Relaxed structures from a DFT study of Ir(EtCp)(cod) adsorbed on Ir(111) precovered with 1.2 (EtCp) per nm²

They can include metastable forms and reference structures, such as a clean host or a free molecule. Learned potentials proposed many of the starting structures, and made any amorphous part.

A slab (C29H39Ir151), relaxed in rev-vdW-DF2 with the first 100 atoms held:
219
Lattice="13.643 0 0 -6.8215 11.8152 0 0 0 32.5" pbc="T T F"
Ir 1.364 0.788 6
Ir 4.093 0.788 6
Ir 6.821 0.788 6
Ir 9.55 0.788 6
Ir 12.279 0.788 6
Ir 0 3.151 6
Ir 2.729 3.151 6
Ir 5.457 3.151 6
Ir 8.186 3.151 6
Ir 10.914 3.151 6
Ir -1.364 5.514 6
Ir 1.364 5.514 6
Ir 4.093 5.514 6
Ir 6.822 5.514 6
Ir 9.55 5.514 6
Ir -2.729 7.877 6
Ir 0 7.877 6
Ir 2.729 7.877 6
Ir 5.457 7.877 6
Ir 8.186 7.877 6
Ir -4.093 10.24 6
Ir -1.364 10.24 6
Ir 1.364 10.24 6
Ir 4.093 10.24 6
Ir 6.822 10.24 6
Ir 0 0 8.228
Ir 2.729 0 8.228
Ir 5.457 0 8.228
Ir 8.186 0 8.228
Ir 10.914 0 8.228
Ir -1.364 2.363 8.228
Ir 1.364 2.363 8.228
Ir 4.093 2.363 8.228
Ir 6.822 2.363 8.228
Ir 9.55 2.363 8.228
Ir -2.729 4.726 8.228
Ir 0 4.726 8.228
Ir 2.729 4.726 8.228
Ir 5.457 4.726 8.228
Ir 8.186 4.726 8.228
Ir -4.093 7.089 8.228
Ir -1.364 7.089 8.228
Ir 1.364 7.089 8.228
Ir 4.093 7.089 8.228
Ir 6.821 7.089 8.228
Ir -5.457 9.452 8.228
Ir -2.729 9.452 8.228
Ir 0 9.452 8.228
Ir 2.729 9.452 8.228
Ir 5.457 9.452 8.228
Ir 0 1.575 10.456
Ir 2.729 1.575 10.456
Ir 5.457 1.575 10.456
Ir 8.186 1.575 10.456
Ir 10.914 1.575 10.456
Ir -1.364 3.938 10.456
Ir 1.364 3.938 10.456
Ir 4.093 3.938 10.456
Ir 6.822 3.938 10.456
Ir 9.55 3.938 10.456
Ir -2.729 6.301 10.456
Ir 0 6.301 10.456
Ir 2.729 6.301 10.456
Ir 5.457 6.301 10.456
Ir 8.186 6.301 10.456
Ir -4.093 8.665 10.456
Ir -1.364 8.665 10.456
Ir 1.364 8.665 10.456
Ir 4.093 8.665 10.456
Ir 6.821 8.665 10.456
Ir -5.457 11.027 10.456
Ir -2.729 11.027 10.456
Ir 0 11.027 10.456
Ir 2.729 11.027 10.456
Ir 5.457 11.027 10.456
Ir 1.364 0.788 12.684
Ir 4.093 0.788 12.684
Ir 6.821 0.788 12.684
Ir 9.55 0.788 12.684
Ir 12.279 0.788 12.684
Ir 0 3.151 12.684
Ir 2.729 3.151 12.684
Ir 5.457 3.151 12.684
Ir 8.186 3.151 12.684
Ir 10.914 3.151 12.684
Ir -1.364 5.514 12.684
Ir 1.364 5.514 12.684
Ir 4.093 5.514 12.684
Ir 6.822 5.514 12.684
Ir 9.55 5.514 12.684
Ir -2.729 7.877 12.684
Ir 0 7.877 12.684
Ir 2.729 7.877 12.684
Ir 5.457 7.877 12.684
Ir 8.186 7.877 12.684
Ir -4.093 10.24 12.684
Ir -1.364 10.24 12.684
Ir 1.364 10.24 12.684
Ir 4.093 10.24 12.684
Ir 6.822 10.24 12.684
Ir 8.187 0.012 14.91
Ir 10.916 0.025 14.925
Ir 1.37 2.353 14.904
Ir 4.091 2.352 14.907
Ir 6.83 2.36 14.908
Ir 9.557 2.362 14.922
Ir 12.267 2.353 14.911
Ir -0.005 4.718 14.898
Ir 2.733 4.72 14.889
Ir 5.462 4.718 14.897
Ir 8.203 4.718 14.911
Ir 10.905 4.712 14.904
Ir -4.091 7.091 14.899
Ir -1.368 7.09 14.894
Ir 1.365 7.089 14.893
Ir 4.095 7.087 14.89
Ir 6.828 7.09 14.89
Ir -5.45 9.473 14.912
Ir -2.732 9.472 14.912
Ir -0.004 9.458 14.891
Ir 2.728 9.459 14.895
Ir 5.464 9.458 14.893
Ir -6.814 11.81 14.912
Ir -4.092 11.812 14.92
Ir -1.38 11.805 14.924
Ir -0.012 1.588 17.053
Ir 5.478 1.594 17.061
Ir -1.33 3.956 17.053
Ir 1.363 3.951 17.071
Ir 4.094 3.955 17.084
Ir 6.791 3.963 17.059
Ir -2.723 6.324 17.071
Ir 0.001 6.303 17.079
Ir 2.727 6.304 17.084
Ir 5.457 6.307 17.074
Ir 8.18 6.322 17.076
Ir -4.088 8.626 17.056
Ir 6.796 8.643 17.078
Ir -1.344 8.652 17.076
Ir 1.365 8.654 17.08
Ir 4.091 8.654 17.076
Ir 0.011 11.001 17.078
Ir 2.723 10.982 17.066
Ir 5.453 11 17.073
Ir 2.74 1.605 17.158
Ir 8.172 1.559 17.159
Ir 9.543 3.969 17.25
Ir 10.927 1.54 17.323
Ir -5.483 11.018 17.254
Ir -2.694 11.024 17.326
C 2.732 1.004 19.197
C 8.685 1.892 19.2
C 1.517 0.139 19.255
C 11.015 2.405 19.34
C 8.863 3.375 19.257
C 10.263 3.688 19.301
C -3.427 10.526 19.341
C -4.915 10.571 19.307
C 3.899 0.062 19.355
C 10.07 1.316 19.356
H 2.603 6.236 19.42
H 3.635 4.066 19.526
H 5.354 11.145 19.518
H 0.565 0.514 19.635
H 5.558 1.395 19.628
H 8.084 4.031 19.648
H -0.302 5.897 19.599
H -0.2 10.901 19.616
H 2.835 11.041 19.645
H 10.674 4.606 19.721
H -5.521 9.773 19.74
H 7.91 1.464 19.847
H 2.745 1.897 19.837
H 12.009 2.355 19.789
H -2.901 9.677 19.78
H 0.792 3.542 19.922
H 3.79 8.191 19.924
H 6.101 4.927 20.045
C 10.219 0.039 20.151
C 5.086 0.541 20.159
C 3.369 6.1 20.222
C 3.963 4.79 20.3
H -0.719 8.214 20.311
H 5.194 7.252 20.395
C -0.693 11.31 20.52
C 4.813 11.393 20.455
C 4.116 7.376 20.596
C -0.494 6.095 20.673
C 5.375 4.554 20.796
H -1.583 5.942 20.806
H 0.92 7.737 20.81
H 5.53 3.465 20.868
H 12.21 0.349 20.991
C 0.825 3.849 20.971
C -0.151 7.549 20.98
H 9.682 0.215 21.106
H 4.665 0.975 21.089
H -1.139 10.466 21.066
H 4.8 10.483 21.073
H 0.088 11.744 21.163
C 0.241 5.071 21.481
Ir 2.513 5.009 21.818
H 1.806 2.098 22.028
H -0.387 7.819 22.022
C 1.361 3.088 22.075
H 6.07 6.192 22.064
C 3.849 7.751 22.063
H 2.994 8.447 22.108
C 5.6 5.2 22.173
H 4.711 8.293 22.502
H 6.309 4.594 22.759
C 0.486 5.085 22.884
C 3.496 6.538 22.907
C 4.29 5.336 22.95
C 1.184 3.881 23.251
H 0.212 5.886 23.567
H 2.944 6.787 23.822
H 4.261 4.774 23.891
H 1.492 3.609 24.258

A slab (C29H39Ir151), relaxed in rev-vdW-DF2 with the first 100 atoms held:
219
Lattice="13.643 0 0 -6.8215 11.8152 0 0 0 32.5" pbc="T T F"
Ir 1.364 0.788 6
Ir 4.093 0.788 6
Ir 6.821 0.788 6
Ir 9.55 0.788 6
Ir 12.279 0.788 6
Ir 0 3.151 6
Ir 2.729 3.151 6
Ir 5.457 3.151 6
Ir 8.186 3.151 6
Ir 10.914 3.151 6
Ir -1.364 5.514 6
Ir 1.364 5.514 6
Ir 4.093 5.514 6
Ir 6.822 5.514 6
Ir 9.55 5.514 6
Ir -2.729 7.877 6
Ir 0 7.877 6
Ir 2.729 7.877 6
Ir 5.457 7.877 6
Ir 8.186 7.877 6
Ir -4.093 10.24 6
Ir -1.364 10.24 6
Ir 1.364 10.24 6
Ir 4.093 10.24 6
Ir 6.822 10.24 6
Ir 0 0 8.228
Ir 2.729 0 8.228
Ir 5.457 0 8.228
Ir 8.186 0 8.228
Ir 10.914 0 8.228
Ir -1.364 2.363 8.228
Ir 1.364 2.363 8.228
Ir 4.093 2.363 8.228
Ir 6.822 2.363 8.228
Ir 9.55 2.363 8.228
Ir -2.729 4.726 8.228
Ir 0 4.726 8.228
Ir 2.729 4.726 8.228
Ir 5.457 4.726 8.228
Ir 8.186 4.726 8.228
Ir -4.093 7.089 8.228
Ir -1.364 7.089 8.228
Ir 1.364 7.089 8.228
Ir 4.093 7.089 8.228
Ir 6.821 7.089 8.228
Ir -5.457 9.452 8.228
Ir -2.729 9.452 8.228
Ir 0 9.452 8.228
Ir 2.729 9.452 8.228
Ir 5.457 9.452 8.228
Ir 0 1.575 10.456
Ir 2.729 1.575 10.456
Ir 5.457 1.575 10.456
Ir 8.186 1.575 10.456
Ir 10.914 1.575 10.456
Ir -1.364 3.938 10.456
Ir 1.364 3.938 10.456
Ir 4.093 3.938 10.456
Ir 6.822 3.938 10.456
Ir 9.55 3.938 10.456
Ir -2.729 6.301 10.456
Ir 0 6.301 10.456
Ir 2.729 6.301 10.456
Ir 5.457 6.301 10.456
Ir 8.186 6.301 10.456
Ir -4.093 8.665 10.456
Ir -1.364 8.665 10.456
Ir 1.364 8.665 10.456
Ir 4.093 8.665 10.456
Ir 6.821 8.665 10.456
Ir -5.457 11.027 10.456
Ir -2.729 11.027 10.456
Ir 0 11.027 10.456
Ir 2.729 11.027 10.456
Ir 5.457 11.027 10.456
Ir 1.364 0.788 12.684
Ir 4.093 0.788 12.684
Ir 6.821 0.788 12.684
Ir 9.55 0.788 12.684
Ir 12.279 0.788 12.684
Ir 0 3.151 12.684
Ir 2.729 3.151 12.684
Ir 5.457 3.151 12.684
Ir 8.186 3.151 12.684
Ir 10.914 3.151 12.684
Ir -1.364 5.514 12.684
Ir 1.364 5.514 12.684
Ir 4.093 5.514 12.684
Ir 6.822 5.514 12.684
Ir 9.55 5.514 12.684
Ir -2.729 7.877 12.684
Ir 0 7.877 12.684
Ir 2.729 7.877 12.684
Ir 5.457 7.877 12.684
Ir 8.186 7.877 12.684
Ir -4.093 10.24 12.684
Ir -1.364 10.24 12.684
Ir 1.364 10.24 12.684
Ir 4.093 10.24 12.684
Ir 6.822 10.24 12.684
Ir 8.184 0.02 14.922
Ir 10.914 0.012 14.912
Ir 1.369 2.351 14.901
Ir 4.092 2.353 14.906
Ir 6.834 2.355 14.915
Ir 9.548 2.362 14.919
Ir 12.27 2.356 14.907
Ir -0.005 4.719 14.894
Ir 2.729 4.721 14.888
Ir 5.461 4.719 14.901
Ir 8.201 4.712 14.906
Ir 10.9 4.716 14.911
Ir -4.094 7.09 14.898
Ir -1.369 7.09 14.894
Ir 1.364 7.089 14.896
Ir 4.094 7.089 14.892
Ir 6.828 7.089 14.894
Ir -5.451 9.475 14.916
Ir -2.733 9.475 14.913
Ir -0.003 9.457 14.892
Ir 2.729 9.46 14.897
Ir 5.463 9.458 14.89
Ir -6.806 11.805 14.921
Ir -4.092 11.812 14.919
Ir -1.37 11.808 14.916
Ir -0.015 1.59 17.057
Ir 2.727 1.609 17.147
Ir 5.472 1.587 17.056
Ir 1.357 3.949 17.069
Ir -1.332 3.958 17.059
Ir 4.09 3.957 17.078
Ir 6.787 3.964 17.055
Ir -2.725 6.323 17.078
Ir 0.003 6.306 17.08
Ir 2.728 6.305 17.085
Ir 5.457 6.306 17.077
Ir 8.179 6.322 17.072
Ir -4.092 8.627 17.054
Ir -1.344 8.65 17.076
Ir 6.797 8.645 17.075
Ir 1.365 8.657 17.081
Ir 4.09 8.66 17.08
Ir 0.005 10.998 17.079
Ir 2.733 10.981 17.07
Ir 5.447 11.006 17.076
Ir 10.939 1.561 17.157
Ir 8.175 1.556 17.272
Ir 9.56 3.97 17.265
Ir -5.489 11.01 17.324
Ir -2.707 11.015 17.27
C 2.771 1.048 19.193
C 10.456 1.854 19.218
C 1.589 0.14 19.303
C 3.954 0.138 19.262
C 9.061 1.294 19.267
C 8.098 2.36 19.315
C 10.248 3.342 19.259
C 8.845 3.65 19.312
C -3.314 10.587 19.317
H 2.508 6.231 19.427
C -4.811 10.581 19.401
H 3.384 4.001 19.469
H -0.289 6.116 19.528
H 8.878 0.295 19.672
H 0.642 0.498 19.711
H 4.917 0.474 19.652
H 11.025 3.998 19.66
H 2.784 1.942 19.831
H 7.106 2.279 19.759
H 0.522 3.618 19.801
H 8.428 4.556 19.753
H 8.247 8.542 19.776
H -2.735 9.775 19.761
H 6.073 9.874 19.78
H 11.55 0.192 20.019
H 12.454 1.713 19.975
H 3.813 8.082 20.029
H 5.899 4.602 20.075
C 11.465 1.277 20.199
C 3.245 6.015 20.239
C 3.746 4.666 20.279
C -5.473 9.528 20.266
H -0.763 8.379 20.358
H 5.137 7.029 20.488
H -1.71 6.077 20.558
C -0.612 6.231 20.585
C 4.067 7.222 20.673
C 6.728 9.811 20.665
C 5.118 4.295 20.801
H 5.162 3.192 20.86
C 0.548 3.898 20.857
C -0.304 7.652 21.046
H 0.783 7.827 21.045
H -4.852 9.459 21.182
H 6.642 10.754 21.228
H 6.346 9.004 21.304
C 0.025 5.139 21.387
C 11.1 1.551 21.664
Ir 2.281 4.927 21.776
H 10.117 1.125 21.919
H 1.395 2.063 21.886
H 11.068 2.631 21.873
C 1.008 3.077 21.951
H 5.898 5.853 22.116
C 3.793 7.56 22.149
H -0.684 7.849 22.061
C 5.365 4.891 22.195
H 2.986 8.31 22.201
H 11.847 1.105 22.338
H 4.676 8.028 22.628
H 6.024 4.227 22.776
C 0.234 5.101 22.795
C 3.342 6.345 22.94
C 4.051 5.09 22.954
C 0.85 3.847 23.145
H -0.006 5.899 23.494
H 3.963 4.497 23.871
H 2.788 6.597 23.853
H 1.115 3.531 24.151

A slab (C29H39Ir151), relaxed in rev-vdW-DF2 with the first 100 atoms held:
219
Lattice="13.643 0 0 -6.8215 11.8152 0 0 0 32.5" pbc="T T F"
Ir 1.364 0.788 6
Ir 4.093 0.788 6
Ir 6.821 0.788 6
Ir 9.55 0.788 6
Ir 12.279 0.788 6
Ir 0 3.151 6
Ir 2.729 3.151 6
Ir 5.457 3.151 6
Ir 8.186 3.151 6
Ir 10.914 3.151 6
Ir -1.364 5.514 6
Ir 1.364 5.514 6
Ir 4.093 5.514 6
Ir 6.822 5.514 6
Ir 9.55 5.514 6
Ir -2.729 7.877 6
Ir 0 7.877 6
Ir 2.729 7.877 6
Ir 5.457 7.877 6
Ir 8.186 7.877 6
Ir -4.093 10.24 6
Ir -1.364 10.24 6
Ir 1.364 10.24 6
Ir 4.093 10.24 6
Ir 6.822 10.24 6
Ir 0 0 8.228
Ir 2.729 0 8.228
Ir 5.457 0 8.228
Ir 8.186 0 8.228
Ir 10.914 0 8.228
Ir -1.364 2.363 8.228
Ir 1.364 2.363 8.228
Ir 4.093 2.363 8.228
Ir 6.822 2.363 8.228
Ir 9.55 2.363 8.228
Ir -2.729 4.726 8.228
Ir 0 4.726 8.228
Ir 2.729 4.726 8.228
Ir 5.457 4.726 8.228
Ir 8.186 4.726 8.228
Ir -4.093 7.089 8.228
Ir -1.364 7.089 8.228
Ir 1.364 7.089 8.228
Ir 4.093 7.089 8.228
Ir 6.821 7.089 8.228
Ir -5.457 9.452 8.228
Ir -2.729 9.452 8.228
Ir 0 9.452 8.228
Ir 2.729 9.452 8.228
Ir 5.457 9.452 8.228
Ir 0 1.575 10.456
Ir 2.729 1.575 10.456
Ir 5.457 1.575 10.456
Ir 8.186 1.575 10.456
Ir 10.914 1.575 10.456
Ir -1.364 3.938 10.456
Ir 1.364 3.938 10.456
Ir 4.093 3.938 10.456
Ir 6.822 3.938 10.456
Ir 9.55 3.938 10.456
Ir -2.729 6.301 10.456
Ir 0 6.301 10.456
Ir 2.729 6.301 10.456
Ir 5.457 6.301 10.456
Ir 8.186 6.301 10.456
Ir -4.093 8.665 10.456
Ir -1.364 8.665 10.456
Ir 1.364 8.665 10.456
Ir 4.093 8.665 10.456
Ir 6.821 8.665 10.456
Ir -5.457 11.027 10.456
Ir -2.729 11.027 10.456
Ir 0 11.027 10.456
Ir 2.729 11.027 10.456
Ir 5.457 11.027 10.456
Ir 1.364 0.788 12.684
Ir 4.093 0.788 12.684
Ir 6.821 0.788 12.684
Ir 9.55 0.788 12.684
Ir 12.279 0.788 12.684
Ir 0 3.151 12.684
Ir 2.729 3.151 12.684
Ir 5.457 3.151 12.684
Ir 8.186 3.151 12.684
Ir 10.914 3.151 12.684
Ir -1.364 5.514 12.684
Ir 1.364 5.514 12.684
Ir 4.093 5.514 12.684
Ir 6.822 5.514 12.684
Ir 9.55 5.514 12.684
Ir -2.729 7.877 12.684
Ir 0 7.877 12.684
Ir 2.729 7.877 12.684
Ir 5.457 7.877 12.684
Ir 8.186 7.877 12.684
Ir -4.093 10.24 12.684
Ir -1.364 10.24 12.684
Ir 1.364 10.24 12.684
Ir 4.093 10.24 12.684
Ir 6.822 10.24 12.684
Ir 8.187 0.02 14.915
Ir 10.912 0.022 14.917
Ir 6.832 2.349 14.923
Ir 12.268 2.348 14.92
Ir 1.37 2.352 14.903
Ir 4.091 2.352 14.907
Ir 9.552 2.357 14.921
Ir -0.004 4.719 14.895
Ir 2.732 4.72 14.891
Ir 5.462 4.718 14.897
Ir 8.193 4.714 14.902
Ir 10.91 4.714 14.901
Ir -4.093 7.09 14.898
Ir -1.369 7.089 14.895
Ir 1.363 7.086 14.895
Ir 4.095 7.085 14.889
Ir 6.829 7.089 14.891
Ir -5.451 9.475 14.916
Ir -2.733 9.473 14.913
Ir -0.004 9.458 14.893
Ir 2.728 9.46 14.898
Ir 5.463 9.458 14.89
Ir -6.81 11.808 14.916
Ir -4.092 11.812 14.917
Ir -1.374 11.806 14.921
Ir -0.011 1.587 17.059
Ir 5.471 1.587 17.063
Ir -1.332 3.957 17.062
Ir 1.364 3.951 17.071
Ir 4.09 3.957 17.08
Ir 6.79 3.962 17.062
Ir 9.552 3.97 17.143
Ir -2.725 6.311 17.078
Ir -0.001 6.302 17.082
Ir 2.728 6.306 17.085
Ir 5.46 6.303 17.076
Ir 8.181 6.309 17.076
Ir -4.091 8.62 17.054
Ir -1.345 8.649 17.076
Ir 6.795 8.644 17.073
Ir 1.365 8.657 17.08
Ir 4.091 8.659 17.074
Ir 0.001 10.997 17.078
Ir 2.726 10.979 17.06
Ir 5.455 10.997 17.066
Ir 2.734 1.61 17.15
Ir 8.168 1.567 17.275
Ir 10.94 1.564 17.301
Ir -5.487 11.013 17.296
Ir -2.71 11.01 17.287
C 2.762 1.041 19.197
C 9.548 3.409 19.195
C 3.922 0.099 19.283
C 1.556 0.165 19.279
C 8.813 1.135 19.326
C 8.365 2.498 19.276
C 10.733 2.503 19.289
C -3.385 10.562 19.331
C 10.311 1.126 19.367
H 2.574 6.278 19.398
C -4.884 10.591 19.365
H 3.527 4.077 19.525
H -0.181 6.084 19.521
H 4.885 0.414 19.691
H 0.613 0.545 19.68
H 7.406 2.84 19.667
H 11.685 2.856 19.697
H 8.239 0.316 19.766
H 2.791 1.935 19.833
H 9.542 4.31 19.822
H -2.832 9.729 19.77
H 12.106 0.076 19.897
H 0.698 3.598 19.879
H 3.822 8.191 19.909
H 8.312 8.552 19.879
H 6.919 9.636 19.921
H 3.837 10.883 19.872
H 6.025 4.793 20.094
C 11.035 0.064 20.162
C 3.326 6.118 20.212
C 7.991 9.567 20.17
C 3.87 4.788 20.303
H -0.876 8.304 20.293
H 5.185 7.21 20.416
H -1.635 5.926 20.488
C -0.559 6.181 20.563
C 4.108 7.37 20.592
C 5.256 4.487 20.834
H 5.34 3.39 20.939
C 0.713 3.921 20.924
C -0.395 7.627 21.017
H 0.673 7.894 21.069
C 0.135 5.158 21.405
C 10.864 0.278 21.672
C -5.448 9.776 21.678
Ir 2.402 5.063 21.795
H 9.802 0.265 21.96
H 11.289 1.244 21.986
H 1.646 2.17 22.024
C 1.213 3.167 22.049
H -0.844 7.805 22.006
H -4.386 9.696 21.955
H -5.806 10.77 21.992
H 5.986 6.126 22.078
C 3.82 7.765 22.051
H 2.984 8.484 22.071
C 5.485 5.152 22.201
H 7.639 9.018 22.25
H 4.552 11.295 22.234
H 4.687 8.289 22.503
H 6.168 4.536 22.807
C 0.35 5.187 22.813
C 3.416 6.567 22.895
C 4.169 5.34 22.956
C 1.022 3.978 23.211
H 0.075 6.001 23.479
H 2.856 6.838 23.799
H 4.103 4.783 23.898
H 1.303 3.714 24.228

A slab (C29H39Ir151), relaxed in rev-vdW-DF2 with the first 100 atoms held:
219
Lattice="13.643 0 0 -6.8215 11.8152 0 0 0 32.5" pbc="T T F"
Ir 1.364 0.788 6
Ir 4.093 0.788 6
Ir 6.821 0.788 6
Ir 9.55 0.788 6
Ir 12.279 0.788 6
Ir 0 3.151 6
Ir 2.729 3.151 6
Ir 5.457 3.151 6
Ir 8.186 3.151 6
Ir 10.914 3.151 6
Ir -1.364 5.514 6
Ir 1.364 5.514 6
Ir 4.093 5.514 6
Ir 6.822 5.514 6
Ir 9.55 5.514 6
Ir -2.729 7.877 6
Ir 0 7.877 6
Ir 2.729 7.877 6
Ir 5.457 7.877 6
Ir 8.186 7.877 6
Ir -4.093 10.24 6
Ir -1.364 10.24 6
Ir 1.364 10.24 6
Ir 4.093 10.24 6
Ir 6.822 10.24 6
Ir 0 0 8.228
Ir 2.729 0 8.228
Ir 5.457 0 8.228
Ir 8.186 0 8.228
Ir 10.914 0 8.228
Ir -1.364 2.363 8.228
Ir 1.364 2.363 8.228
Ir 4.093 2.363 8.228
Ir 6.822 2.363 8.228
Ir 9.55 2.363 8.228
Ir -2.729 4.726 8.228
Ir 0 4.726 8.228
Ir 2.729 4.726 8.228
Ir 5.457 4.726 8.228
Ir 8.186 4.726 8.228
Ir -4.093 7.089 8.228
Ir -1.364 7.089 8.228
Ir 1.364 7.089 8.228
Ir 4.093 7.089 8.228
Ir 6.821 7.089 8.228
Ir -5.457 9.452 8.228
Ir -2.729 9.452 8.228
Ir 0 9.452 8.228
Ir 2.729 9.452 8.228
Ir 5.457 9.452 8.228
Ir 0 1.575 10.456
Ir 2.729 1.575 10.456
Ir 5.457 1.575 10.456
Ir 8.186 1.575 10.456
Ir 10.914 1.575 10.456
Ir -1.364 3.938 10.456
Ir 1.364 3.938 10.456
Ir 4.093 3.938 10.456
Ir 6.822 3.938 10.456
Ir 9.55 3.938 10.456
Ir -2.729 6.301 10.456
Ir 0 6.301 10.456
Ir 2.729 6.301 10.456
Ir 5.457 6.301 10.456
Ir 8.186 6.301 10.456
Ir -4.093 8.665 10.456
Ir -1.364 8.665 10.456
Ir 1.364 8.665 10.456
Ir 4.093 8.665 10.456
Ir 6.821 8.665 10.456
Ir -5.457 11.027 10.456
Ir -2.729 11.027 10.456
Ir 0 11.027 10.456
Ir 2.729 11.027 10.456
Ir 5.457 11.027 10.456
Ir 1.364 0.788 12.684
Ir 4.093 0.788 12.684
Ir 6.821 0.788 12.684
Ir 9.55 0.788 12.684
Ir 12.279 0.788 12.684
Ir 0 3.151 12.684
Ir 2.729 3.151 12.684
Ir 5.457 3.151 12.684
Ir 8.186 3.151 12.684
Ir 10.914 3.151 12.684
Ir -1.364 5.514 12.684
Ir 1.364 5.514 12.684
Ir 4.093 5.514 12.684
Ir 6.822 5.514 12.684
Ir 9.55 5.514 12.684
Ir -2.729 7.877 12.684
Ir 0 7.877 12.684
Ir 2.729 7.877 12.684
Ir 5.457 7.877 12.684
Ir 8.186 7.877 12.684
Ir -4.093 10.24 12.684
Ir -1.364 10.24 12.684
Ir 1.364 10.24 12.684
Ir 4.093 10.24 12.684
Ir 6.822 10.24 12.684
Ir 5.46 0.001 14.896
Ir 8.186 0.017 14.913
Ir 10.915 0.008 14.913
Ir 1.362 2.355 14.887
Ir 4.096 2.359 14.896
Ir 6.841 2.357 14.908
Ir 9.548 2.366 14.917
Ir 12.267 2.355 14.909
Ir -0.008 4.723 14.895
Ir 2.729 4.726 14.888
Ir 5.464 4.723 14.901
Ir 8.2 4.721 14.916
Ir 10.895 4.721 14.918
Ir -1.372 7.09 14.891
Ir 1.365 7.09 14.897
Ir 4.099 7.092 14.892
Ir 6.824 7.104 14.914
Ir 9.545 7.094 14.906
Ir -2.742 9.449 14.906
Ir 5.475 9.447 14.909
Ir -0.002 9.455 14.895
Ir 2.732 9.458 14.9
Ir 8.183 9.454 14.922
Ir -6.811 11.804 14.91
Ir -4.111 11.805 14.92
Ir 0.014 1.597 17.07
Ir 2.731 1.605 17.081
Ir 5.44 1.572 17.072
Ir 1.36 3.938 17.071
Ir 4.085 3.938 17.083
Ir -1.328 3.957 17.062
Ir 6.782 3.952 17.055
Ir -2.714 6.319 17.077
Ir 0.002 6.306 17.076
Ir 2.722 6.299 17.089
Ir 5.435 6.287 17.075
Ir 8.181 6.288 17.057
Ir -1.351 8.659 17.082
Ir 1.359 8.66 17.086
Ir 4.066 8.653 17.073
Ir -2.693 11.043 17.056
Ir -0.015 11.011 17.083
Ir 2.726 10.985 17.063
Ir 5.435 11.036 17.051
Ir 10.941 1.561 17.156
Ir -4.065 8.658 17.16
Ir 8.166 1.554 17.267
Ir 9.559 3.966 17.268
Ir 6.796 8.643 17.273
Ir -5.436 11.059 17.296
C 10.453 1.846 19.216
C -4.593 8.952 19.204
C 9.058 1.285 19.264
C 8.093 2.348 19.313
C 10.243 3.335 19.258
C 8.838 3.639 19.313
C 7.674 8.371 19.273
C 6.703 9.433 19.31
C -4.783 10.441 19.326
C 7.446 10.722 19.322
H 2.478 6.162 19.378
H 3.433 3.95 19.543
H -0.443 6.042 19.611
H 8.875 0.285 19.665
H 11.018 3.991 19.661
H 7.493 7.372 19.675
H 5.709 9.341 19.748
H -2.767 11.12 19.672
H 7.099 2.26 19.752
H 0.577 3.618 19.789
H 8.42 4.541 19.762
H -3.822 8.493 19.838
H -6.624 11.621 19.77
H 2.814 0.541 19.903
H 3.708 8.076 19.899
H 11.506 0.174 20.041
H 12.46 1.666 19.958
H 5.926 4.687 20.12
C -3.786 11.289 20.076
C 11.459 1.267 20.2
C 3.22 6.005 20.202
C 3.771 4.678 20.305
H 5.071 7.095 20.427
H -0.992 8.274 20.519
C 3.992 7.26 20.589
H -1.796 5.926 20.727
C -0.707 6.13 20.684
C 0.601 3.866 20.854
C 5.151 4.386 20.856
H 5.237 3.291 20.967
C -0.438 7.559 21.148
H 0.635 7.792 21.062
C 0.021 5.057 21.436
C -3.806 10.974 21.579
C 11.115 1.578 21.663
H 1.574 2.049 21.793
Ir 2.285 4.955 21.777
H -3.528 9.928 21.776
H 10.12 1.19 21.932
H 11.121 2.662 21.852
C 1.119 3.03 21.909
C 3.693 7.661 22.042
H -4.808 11.143 22.003
H 5.859 6.037 22.103
H 2.859 8.383 22.05
H -3.094 11.618 22.114
C 5.362 5.06 22.222
H -0.739 7.716 22.196
H 11.852 1.121 22.34
H 4.556 8.184 22.501
H 6.041 4.451 22.839
C 0.257 4.975 22.841
C 3.276 6.468 22.886
C 4.035 5.245 22.961
C 0.932 3.738 23.134
H -0.016 5.729 23.576
H 2.707 6.742 23.783
H 3.962 4.69 23.904
H 1.233 3.4 24.123
